Relaxed structures: Fd-3m PrMg2(111) on P63/mmc PtSn(10-10)

4 cells of PrMg2(111) on 6 of PtSn(10-10), with [1-21] along [0001]; the film is strained by +2.7% and +0.8% in the plane and −1.5% along its normal. The learned potential PET-MAD placed the film on the substrate, for up to three pairs of terminations. DFT then relaxed up to 6 Å on each side of the interface, with the rest of the substrate held and the rest of the film rigid, and the same atoms of each slab alone.

The interface (48 Mg, 24 Pr, 48 Pt and 48 Sn atoms), relaxed in r2SCAN+rVV10:
168
Lattice="0 10.9326 0 -12.3842 0 0 0 0 40.32" pbc="T T F"
Sn -8.258 1.37 6.554
Sn -4.129 1.37 6.554
Sn -0.001 1.37 6.554
Sn -8.258 6.836 6.554
Sn -4.129 6.836 6.554
Sn -0.001 6.836 6.554
Pt -10.324 2.757 7.61
Pt -6.196 2.757 7.61
Pt -2.067 2.757 7.61
Pt -10.324 5.452 7.614
Pt -6.196 5.452 7.614
Pt -2.068 5.452 7.614
Pt -10.324 8.223 7.61
Pt -6.196 8.223 7.61
Pt -2.067 8.223 7.61
Pt -10.324 10.918 7.614
Pt -6.196 10.918 7.614
Pt -2.068 10.918 7.614
Sn -8.257 4.101 8.748
Sn -4.129 4.101 8.748
Sn -0.001 4.101 8.748
Sn -8.257 9.567 8.748
Sn -4.129 9.567 8.748
Sn -0.001 9.567 8.748
Sn -10.318 1.369 9.946
Sn -6.19 1.369 9.946
Sn -2.062 1.369 9.946
Sn -10.318 6.836 9.946
Sn -6.19 6.836 9.946
Sn -2.062 6.836 9.946
Pt -8.258 -0.001 11.125
Pt -4.13 -0.001 11.125
Pt -0.002 -0.001 11.125
Pt -8.257 2.734 11.127
Pt -4.129 2.734 11.127
Pt -0.001 2.734 11.127
Pt -8.258 5.465 11.125
Pt -4.13 5.465 11.125
Pt -0.002 5.465 11.125
Pt -8.257 8.2 11.127
Pt -4.129 8.2 11.127
Pt -0.001 8.2 11.127
Sn -10.32 4.1 12.301
Sn -6.192 4.1 12.301
Sn -2.064 4.1 12.301
Sn -10.32 9.566 12.301
Sn -6.192 9.566 12.301
Sn -2.064 9.566 12.301
Sn -8.256 1.367 13.492
Sn -4.128 1.367 13.492
Sn 0 1.367 13.492
Sn -8.256 6.833 13.492
Sn -4.128 6.833 13.492
Sn 0 6.833 13.492
Pt -10.319 0.011 14.693
Pt -6.206 0.007 14.675
Pt -2.055 0.008 14.667
Pt -10.325 2.734 14.692
Pt -6.208 2.733 14.676
Pt -2.054 2.734 14.654
Pt -10.33 5.474 14.666
Pt -6.178 5.473 14.674
Pt -2.066 5.478 14.694
Pt -10.331 8.2 14.653
Pt -6.175 8.2 14.675
Pt -2.059 8.201 14.691
Sn -4.124 4.006 15.842
Sn -8.26 9.47 15.84
Sn -0.005 4.099 15.859
Sn -8.258 4.199 15.86
Sn -12.38 9.571 15.86
Sn -4.126 9.664 15.861
Sn -2.073 1.4 17.03
Sn -10.313 6.866 17.03
Sn -10.388 1.399 17.102
Sn -6.054 1.383 17.081
Sn -6.329 6.848 17.078
Sn -2.006 6.866 17.101
Pt -8.233 0.023 18.056
Pt -8.176 2.726 18.094
Pt -4.155 5.489 18.061
Pt -4.214 8.194 18.099
Pt -0.072 0.021 18.238
Pt -12.318 5.487 18.227
Pt -0.08 2.778 18.306
Pt -12.311 8.244 18.297
Pt -4.068 0.068 18.386
Pt -4.015 2.745 18.432
Pt -8.316 5.535 18.384
Pt -8.368 8.209 18.425
Sn -10.232 3.902 19.3
Sn -6.199 4.114 19.283
Sn -2.154 9.363 19.307
Sn -6.193 9.586 19.285
Sn -2.1 4.443 19.487
Sn -10.284 9.895 19.476
Pr -1.628 1.352 20.448
Pr -10.801 6.811 20.458
Pr -7.771 1.221 20.701
Pr -4.651 6.689 20.699
Mg -4.504 2.965 21.287
Mg -7.914 8.429 21.276
Mg -11.002 2.746 21.661
Mg -1.436 8.197 21.677
Pr -7.997 4.758 21.845
Pr -4.419 10.225 21.855
Pr -1.526 4.788 22.531
Pr -10.911 10.255 22.508
Mg -6.194 2.022 23.826
Mg -4.73 4.759 23.849
Mg -6.234 7.49 23.823
Mg -7.701 10.225 23.844
Mg -3.156 1.989 23.887
Mg -9.271 7.457 23.881
Mg -9.273 2.031 23.973
Mg -0.072 2.016 24.031
Mg -10.808 4.753 23.974
Mg -12.352 7.484 24.036
Mg -3.158 7.499 23.983
Mg -1.617 10.218 23.98
Pr -7.711 4.713 25.775
Pr -10.831 10.206 25.847
Pr -4.722 10.181 25.776
Pr -1.593 4.74 25.854
Mg -7.762 1.075 26.406
Mg -1.57 1.075 26.406
Mg -10.858 6.541 26.406
Mg -4.666 6.541 26.406
Pr -10.858 2.905 27.054
Pr -4.666 2.905 27.054
Pr -7.762 8.371 27.054
Pr -1.57 8.371 27.054
Mg -9.308 0.159 28.876
Mg -6.216 0.163 28.876
Mg -3.116 0.159 28.876
Mg -0.024 0.163 28.876
Mg -7.763 2.895 28.876
Mg -1.571 2.895 28.876
Mg -9.312 5.629 28.876
Mg -6.212 5.625 28.876
Mg -3.12 5.629 28.876
Mg -0.02 5.625 28.876
Mg -10.859 8.361 28.876
Mg -4.667 8.361 28.876
Pr -10.864 2.885 30.792
Pr -4.672 2.885 30.792
Pr -7.768 8.351 30.792
Pr -1.576 8.351 30.792
Mg -7.768 4.715 31.336
Mg -1.576 4.715 31.336
Mg -10.864 10.182 31.336
Mg -4.672 10.182 31.336
Pr -7.777 1.078 32.005
Pr -1.585 1.078 32.005
Pr -10.873 6.544 32.005
Pr -4.681 6.544 32.005
Mg -10.87 1.066 33.765
Mg -4.678 1.066 33.765
Mg -9.32 3.812 33.763
Mg -6.231 3.809 33.766
Mg -3.128 3.812 33.763
Mg -0.039 3.809 33.766
Mg -7.774 6.532 33.765
Mg -1.582 6.532 33.765
Mg -9.328 9.275 33.766
Mg -6.224 9.278 33.763
Mg -3.135 9.275 33.766
Mg -0.032 9.278 33.763

The strained slab of Fd-3m PrMg2(111) alone (48 Mg and 24 Pr atoms), relaxed in r2SCAN+rVV10:
72
Lattice="0 10.9326 0 -12.3842 0 0 0 0 25.92" pbc="T T F"
Pr -7.766 1.181 6.599
Pr -1.574 1.178 6.599
Pr -10.858 6.646 6.6
Pr -4.665 6.649 6.599
Mg -10.862 2.993 6.9
Mg -4.669 2.994 6.9
Mg -7.764 8.461 6.9
Mg -1.572 8.461 6.901
Pr -7.766 4.812 7.687
Pr -1.573 4.813 7.684
Pr -10.86 10.276 7.68
Pr -4.665 10.277 7.677
Mg -9.319 2.082 9.483
Mg -6.208 2.082 9.481
Mg -3.127 2.082 9.483
Mg -0.016 2.082 9.481
Mg -10.86 4.803 9.483
Mg -4.667 4.803 9.481
Mg -9.304 7.549 9.482
Mg -3.112 7.55 9.483
Mg -0.03 7.55 9.483
Mg -6.222 7.55 9.482
Mg -7.763 10.269 9.482
Mg -1.571 10.269 9.483
Pr -7.763 4.791 11.347
Pr -1.57 4.792 11.35
Pr -10.857 10.259 11.353
Pr -4.665 10.259 11.354
Mg -7.762 1.168 11.978
Mg -1.57 1.168 11.978
Mg -10.858 6.634 11.978
Mg -4.666 6.634 11.978
Pr -10.858 2.998 12.627
Pr -4.666 2.998 12.627
Pr -7.762 8.464 12.627
Pr -1.57 8.464 12.627
Mg -9.308 0.253 14.449
Mg -6.215 0.256 14.448
Mg -3.116 0.253 14.449
Mg -0.023 0.256 14.448
Mg -7.763 2.988 14.448
Mg -1.571 2.988 14.448
Mg -9.312 5.722 14.448
Mg -6.212 5.719 14.449
Mg -3.119 5.722 14.448
Mg -0.019 5.719 14.449
Mg -10.859 8.455 14.448
Mg -4.667 8.455 14.448
Pr -10.864 2.978 16.365
Pr -4.672 2.978 16.365
Pr -7.768 8.445 16.365
Pr -1.576 8.445 16.365
Mg -7.767 4.809 16.909
Mg -1.575 4.809 16.909
Mg -10.864 10.275 16.909
Mg -4.671 10.275 16.909
Pr -7.777 1.171 17.577
Pr -1.585 1.171 17.577
Pr -10.873 6.637 17.577
Pr -4.681 6.637 17.577
Mg -10.87 1.159 19.338
Mg -4.678 1.159 19.338
Mg -9.319 3.905 19.335
Mg -6.231 3.902 19.338
Mg -3.127 3.905 19.335
Mg -0.039 3.902 19.338
Mg -7.774 6.626 19.338
Mg -1.581 6.626 19.338
Mg -9.327 9.369 19.338
Mg -6.223 9.371 19.335
Mg -3.135 9.369 19.338
Mg -0.031 9.371 19.335

The interface (48 Mg, 24 Pr, 48 Pt and 48 Sn atoms), relaxed in r2SCAN+rVV10:
168
Lattice="0 10.9326 0 -12.3842 0 0 0 0 40.32" pbc="T T F"
Sn -8.258 1.37 6.654
Sn -4.129 1.37 6.654
Sn -0.001 1.37 6.654
Sn -8.258 6.836 6.654
Sn -4.129 6.836 6.654
Sn -0.001 6.836 6.654
Pt -10.324 2.757 7.711
Pt -6.196 2.757 7.711
Pt -2.067 2.757 7.711
Pt -10.324 5.452 7.714
Pt -6.196 5.452 7.714
Pt -2.068 5.452 7.714
Pt -10.324 8.223 7.711
Pt -6.196 8.223 7.711
Pt -2.067 8.223 7.711
Pt -10.324 10.918 7.714
Pt -6.196 10.918 7.714
Pt -2.068 10.918 7.714
Sn -8.257 4.101 8.848
Sn -4.129 4.101 8.848
Sn -0.001 4.101 8.848
Sn -8.257 9.567 8.848
Sn -4.129 9.567 8.848
Sn -0.001 9.567 8.848
Sn -10.318 1.369 10.046
Sn -6.19 1.369 10.046
Sn -2.062 1.369 10.046
Sn -10.318 6.836 10.046
Sn -6.19 6.836 10.046
Sn -2.062 6.836 10.046
Pt -8.258 -0.001 11.225
Pt -4.13 -0.001 11.225
Pt -0.002 -0.001 11.225
Pt -8.257 2.734 11.227
Pt -4.129 2.734 11.227
Pt -0.001 2.734 11.227
Pt -8.258 5.465 11.225
Pt -4.13 5.465 11.225
Pt -0.002 5.465 11.225
Pt -8.257 8.2 11.227
Pt -4.129 8.2 11.227
Pt -0.001 8.2 11.227
Sn -10.32 4.1 12.401
Sn -6.192 4.1 12.401
Sn -2.064 4.1 12.401
Sn -10.32 9.566 12.401
Sn -6.192 9.566 12.401
Sn -2.064 9.566 12.401
Sn -8.256 1.367 13.593
Sn -4.128 1.367 13.593
Sn 0 1.367 13.593
Sn -8.256 6.833 13.593
Sn -4.128 6.833 13.593
Sn 0 6.833 13.593
Pt -10.299 0.004 14.777
Pt -6.213 0.004 14.777
Pt -2.064 0.013 14.778
Pt -10.325 2.74 14.779
Pt -6.188 2.739 14.778
Pt -2.063 2.74 14.786
Pt -10.33 5.47 14.776
Pt -6.183 5.47 14.777
Pt -2.064 5.458 14.781
Pt -10.287 8.205 14.775
Pt -6.225 8.204 14.775
Pt -2.063 8.185 14.774
Sn -12.38 9.544 15.887
Sn -4.131 9.542 15.882
Sn -8.255 4.103 15.978
Sn -4.129 4.093 16.018
Sn 0.001 4.099 16.022
Sn -8.255 9.591 16.084
Sn -10.282 1.376 17.148
Sn -6.229 1.374 17.148
Sn -10.319 6.865 17.14
Sn -6.195 6.867 17.145
Sn -2.068 1.494 17.194
Sn -2.06 6.754 17.18
Pt -12.365 0.044 18.165
Pt -4.15 0.038 18.16
Pt -8.259 5.59 18.317
Pt -12.371 8.167 18.272
Pt -4.136 8.167 18.265
Pt -8.251 2.674 18.384
Pt -4.123 5.469 18.414
Pt -0.001 5.473 18.435
Pt -12.361 2.721 18.5
Pt -4.16 2.716 18.509
Pt -8.259 8.241 18.544
Pt -8.255 0.011 18.584
Sn -2.061 9.62 19.161
Sn -10.189 4.163 19.319
Sn -6.32 4.181 19.327
Sn -10.545 9.617 19.552
Sn -5.964 9.606 19.564
Sn -2.072 4.124 19.709
Mg -9.812 1.399 20.541
Mg -6.732 1.398 20.544
Mg -9.806 6.869 20.53
Mg -6.78 6.873 20.56
Mg -3.672 1.011 20.692
Mg -0.5 1.05 20.693
Mg -3.665 6.905 20.73
Mg -0.524 6.916 20.732
Mg -8.267 9.52 21.112
Mg -11.963 3.845 21.228
Mg -4.562 3.798 21.244
Mg -2.098 9.346 21.84
Pr -8.269 4.08 22.09
Pr -11.218 9.498 22.782
Pr -5.348 9.487 22.804
Pr -2.072 4.153 23.055
Mg -8.282 0.562 23.318
Mg -11.326 5.92 23.31
Mg -5.229 5.904 23.308
Mg -2.091 0.67 23.419
Pr -11.334 2.192 24.043
Pr -8.281 7.608 23.981
Pr -5.23 2.189 24.058
Pr -2.092 7.552 24.291
Mg -8.282 2.2 25.892
Mg -2.09 2.2 25.892
Mg -9.831 4.934 25.892
Mg -6.731 4.931 25.892
Mg -3.639 4.934 25.892
Mg -0.539 4.931 25.892
Mg -11.378 7.667 25.892
Mg -5.186 7.667 25.892
Mg -9.827 10.397 25.892
Mg -6.734 10.4 25.892
Mg -3.635 10.397 25.892
Mg -0.542 10.4 25.892
Pr -11.376 2.189 27.714
Pr -5.184 2.189 27.714
Pr -8.28 7.655 27.714
Pr -2.088 7.655 27.714
Mg -8.281 4.024 28.362
Mg -2.089 4.024 28.362
Mg -11.377 9.49 28.362
Mg -5.185 9.49 28.362
Pr -8.281 0.388 29.011
Pr -2.089 0.388 29.011
Pr -11.377 5.854 29.011
Pr -5.185 5.854 29.011
Mg -6.732 3.111 30.849
Mg -0.54 3.111 30.849
Mg -9.828 8.577 30.849
Mg -3.636 8.577 30.849
Mg -11.376 0.385 30.854
Mg -5.184 0.385 30.854
Mg -9.832 3.11 30.852
Mg -3.64 3.11 30.852
Mg -8.28 5.851 30.854
Mg -2.088 5.851 30.854
Mg -6.736 8.576 30.852
Mg -0.544 8.576 30.852
Pr -8.28 0.374 32.643
Pr -2.088 0.374 32.643
Pr -11.376 5.841 32.643
Pr -5.184 5.841 32.643
Mg -11.384 2.204 33.442
Mg -5.192 2.204 33.442
Mg -8.288 7.67 33.442
Mg -2.096 7.67 33.442
Pr -8.291 4.041 33.759
Pr -2.098 4.041 33.759
Pr -11.387 9.507 33.759
Pr -5.194 9.507 33.759

The strained slab of Fd-3m PrMg2(111) alone (48 Mg and 24 Pr atoms), relaxed in r2SCAN+rVV10:
72
Lattice="0 10.9326 0 -12.3842 0 0 0 0 25.92" pbc="T T F"
Mg -9.834 1.273 6.574
Mg -6.752 1.272 6.573
Mg -3.642 1.274 6.575
Mg -0.56 1.272 6.574
Mg -11.389 4.023 6.574
Mg -5.198 4.024 6.574
Mg -9.848 6.737 6.573
Mg -6.739 6.739 6.574
Mg -3.657 6.739 6.571
Mg -0.546 6.739 6.573
Mg -8.293 9.489 6.573
Mg -2.102 9.489 6.574
Pr -8.293 4.021 8.424
Pr -2.101 4.024 8.424
Pr -11.389 9.488 8.424
Pr -5.198 9.488 8.424
Mg -8.291 0.37 9.002
Mg -2.099 0.37 9.002
Mg -11.387 5.836 9.002
Mg -5.196 5.836 9.002
Pr -11.386 2.182 9.481
Pr -5.195 2.182 9.482
Pr -8.291 7.649 9.482
Pr -2.099 7.648 9.479
Mg -8.289 2.181 11.471
Mg -2.097 2.181 11.471
Mg -9.838 4.915 11.471
Mg -6.738 4.911 11.471
Mg -3.646 4.915 11.471
Mg -0.546 4.911 11.471
Mg -11.385 7.647 11.471
Mg -5.193 7.647 11.471
Mg -9.834 10.378 11.471
Mg -6.742 10.381 11.471
Mg -3.642 10.378 11.471
Mg -0.55 10.381 11.471
Pr -11.383 2.169 13.293
Pr -5.191 2.169 13.293
Pr -8.287 7.636 13.293
Pr -2.095 7.636 13.293
Mg -8.288 4.005 13.941
Mg -2.096 4.005 13.941
Mg -11.384 9.471 13.941
Mg -5.192 9.471 13.941
Pr -8.288 0.369 14.59
Pr -2.096 0.369 14.59
Pr -11.384 5.835 14.59
Pr -5.192 5.835 14.59
Mg -11.383 0.365 16.433
Mg -5.191 0.365 16.433
Mg -9.839 3.091 16.431
Mg -6.739 3.091 16.427
Mg -3.647 3.091 16.431
Mg -0.547 3.091 16.427
Mg -8.287 5.832 16.433
Mg -2.095 5.832 16.433
Mg -9.835 8.557 16.427
Mg -6.743 8.557 16.431
Mg -3.643 8.557 16.427
Mg -0.551 8.557 16.431
Pr -8.287 0.355 18.222
Pr -2.095 0.355 18.222
Pr -11.383 5.821 18.222
Pr -5.191 5.821 18.222
Mg -11.391 2.185 19.021
Mg -5.199 2.185 19.021
Mg -8.295 7.651 19.021
Mg -2.103 7.651 19.021
Pr -8.298 4.022 19.338
Pr -2.106 4.022 19.338
Pr -11.394 9.488 19.338
Pr -5.202 9.488 19.338
